Relaxed surfaces of CaAl2O4 (P21/m)

Miller indices refer to the conventional cell with roughly a = 4.9 Å, b = 5.7 Å, c = 5.4 Å, beta = 107.6°. A slab's termination, or an adsorbate's site, needn't be the most stable one. Unless it was free, the lattice is the bulk crystal's, which may come from another functional.

A (201) slab (24 Al, 12 Ca and 48 O atoms), relaxed in r2SCAN:
84
Lattice="5.6356 0 0 0 13.56 0 0 0 25.2789" pbc="T T F"
Ca 1.409 1.792 7.528
O 1.409 4.03 7.484
O 4.227 4.088 7.644
O 1.409 6.486 7.747
O 2.823 10.838 7.681
O 5.63 10.838 7.681
O 0.027 13.356 7.732
O 2.791 13.356 7.732
Al 0.021 5.221 7.802
Al 2.797 5.221 7.802
O 4.227 6.56 7.791
Ca 4.227 8.906 7.82
Al 1.409 12.087 7.806
Al 4.227 12.054 7.891
Al 1.409 6.848 9.548
Ca 1.409 9.973 9.49
Al 0.001 0 9.709
Al 2.817 0 9.709
O 1.409 1.279 9.728
O 0.008 5.437 9.689
O 2.81 5.437 9.689
Al 4.227 6.699 9.72
O 2.839 8.098 9.657
O 5.614 8.098 9.657
O 1.409 12.277 9.656
O 4.227 12.301 9.687
O 4.227 1.251 9.826
Ca 4.227 3.514 9.857
Ca 1.409 4.709 11.477
O 1.409 6.975 11.478
O 0.016 0.142 11.643
O 2.801 0.142 11.643
Al 1.409 1.545 11.586
O 4.227 6.949 11.569
Al 2.821 8.213 11.633
Al 5.632 8.213 11.633
Al 4.227 1.379 11.749
O 2.831 2.778 11.69
O 5.623 2.778 11.69
O 1.409 9.487 11.696
O 4.227 9.473 11.774
Ca 4.227 11.753 11.874
Ca 1.409 12.919 13.405
O 1.409 1.638 13.505
Al 1.409 9.732 13.53
O 4.227 1.624 13.583
Al 0.003 2.898 13.646
Al 2.815 2.898 13.646
O 0.013 8.333 13.589
O 2.805 8.333 13.589
O 2.834 10.969 13.635
O 5.619 10.969 13.635
O 1.409 4.163 13.71
Al 4.227 9.566 13.693
O 4.227 4.136 13.801
Ca 4.227 6.402 13.802
Ca 1.409 7.597 15.422
O 1.409 9.86 15.453
O 0.022 3.013 15.622
O 2.796 3.013 15.622
Al 1.409 4.412 15.559
O 2.826 5.674 15.59
O 5.627 5.674 15.59
O 4.227 9.833 15.551
Al 2.819 11.111 15.57
Al 5.634 11.111 15.57
O 1.409 12.37 15.592
O 4.227 12.395 15.623
Al 4.227 4.263 15.731
Ca 4.227 1.138 15.789
Al 1.409 12.618 17.388
Ca 1.409 2.206 17.459
O 1.409 4.551 17.488
O 4.227 4.625 17.532
Al 2.839 5.89 17.477
Al 5.614 5.89 17.477
O 2.845 11.315 17.547
O 5.609 11.315 17.547
Al 4.227 12.584 17.473
O 0.006 0.273 17.598
O 2.812 0.273 17.598
O 1.409 7.024 17.635
O 4.227 7.081 17.795
Ca 4.227 9.319 17.751

A (101) slab (32 Al, 16 Ca and 64 O atoms), relaxed in r2SCAN with the first 38 atoms held:
112
Lattice="8.4572 0 0 0 11.2712 0 0 0 27.6771" pbc="T T F"
O 7.2 1.409 11.55
O 7.2 7.045 11.55
Ca 4.981 4.227 11.94
Ca 4.981 9.862 11.94
O 3.159 0.015 12.606
O 3.159 2.803 12.606
O 3.159 5.651 12.606
O 3.159 8.438 12.606
Al 1.927 4.227 12.79
Al 1.927 9.862 12.79
Al 1.802 1.409 12.989
Al 1.802 7.045 12.989
O 0.569 2.833 13.173
O 0.569 5.621 13.173
O 0.569 8.468 13.173
O 0.569 11.256 13.173
Ca 7.205 1.409 13.839
Ca 7.205 7.045 13.839
O 4.986 4.227 14.229
O 4.986 9.862 14.229
O 4.983 1.409 14.316
O 4.983 7.045 14.316
Al 3.729 0 14.472
Al 3.729 2.818 14.472
Al 3.729 5.636 14.472
Al 3.729 8.453 14.472
O 2.475 4.227 14.627
O 2.475 9.862 14.627
O 2.472 1.409 14.714
O 2.472 7.045 14.714
Ca 0.252 4.227 15.105
Ca 0.252 9.862 15.105
O 6.888 0.015 15.77
O 6.888 2.803 15.77
O 6.888 5.651 15.77
O 6.888 8.438 15.77
Al 5.655 4.227 15.954
Al 5.655 9.862 15.954
Ca 8.149 1.409 7.77
O 5.884 4.202 7.947
O 5.71 7.045 7.941
O 5.884 9.887 7.947
O 5.956 1.409 7.984
O 3.439 4.263 8.171
O 3.439 9.826 8.171
O 3.51 1.409 8.29
Al 4.651 2.845 8.262
Al 4.678 5.594 8.3
Al 4.678 8.495 8.3
Al 4.651 11.244 8.262
O 3.244 7.045 8.637
Ca 1.647 5.241 8.992
Ca 1.647 8.848 8.992
O 7.839 0.043 9.447
O 7.839 2.775 9.447
O 7.882 5.652 9.456
O 7.882 8.437 9.456
Al 6.694 4.229 9.583
Al 6.642 7.045 9.644
Al 6.694 9.86 9.583
Al 6.44 1.409 9.901
O 5.23 2.819 10.069
O 5.325 5.618 10.055
O 5.325 8.471 10.055
O 5.23 11.27 10.069
Ca 3.383 1.409 10.609
Ca 3.728 7.045 10.883
O 1.261 4.257 11.051
O 1.29 7.045 11.088
O 1.261 9.832 11.051
O 1.234 1.409 11.154
Al 0.009 2.821 11.271
Al 8.4 5.625 11.336
Al 8.4 8.464 11.336
Al 0.009 11.268 11.271
O 7.202 4.208 11.465
O 7.202 9.881 11.465
Al 5.571 1.409 16.164
Al 5.549 7.045 16.155
O 4.3 2.848 16.34
O 4.3 11.241 16.34
O 4.316 5.626 16.352
O 4.316 8.463 16.352
Ca 2.495 1.409 16.966
Ca 2.562 7.045 16.954
O 0.248 4.253 17.344
O 0.248 9.836 17.344
O 0.258 1.409 17.402
O 0.292 7.045 17.373
Al 7.498 5.618 17.585
Al 7.498 8.471 17.585
Al 7.423 0.03 17.743
Al 7.423 2.787 17.743
O 6.207 4.261 17.835
O 6.207 9.828 17.835
O 6.199 1.409 17.88
O 6.257 7.045 17.929
Ca 3.942 4.121 18.281
Ca 3.942 9.968 18.281
O 2.205 0.012 18.907
O 2.205 2.806 18.907
O 2.191 5.626 18.942
O 2.191 8.463 18.942
Al 0.959 4.187 19.007
Al 0.959 9.902 19.007
Al 0.981 7.045 19.097
Al 0.872 1.409 19.151
O 8.243 2.861 19.481
O 8.206 5.686 19.524
O 8.206 8.403 19.524
O 8.243 11.228 19.481
Ca 6.637 7.045 20.09
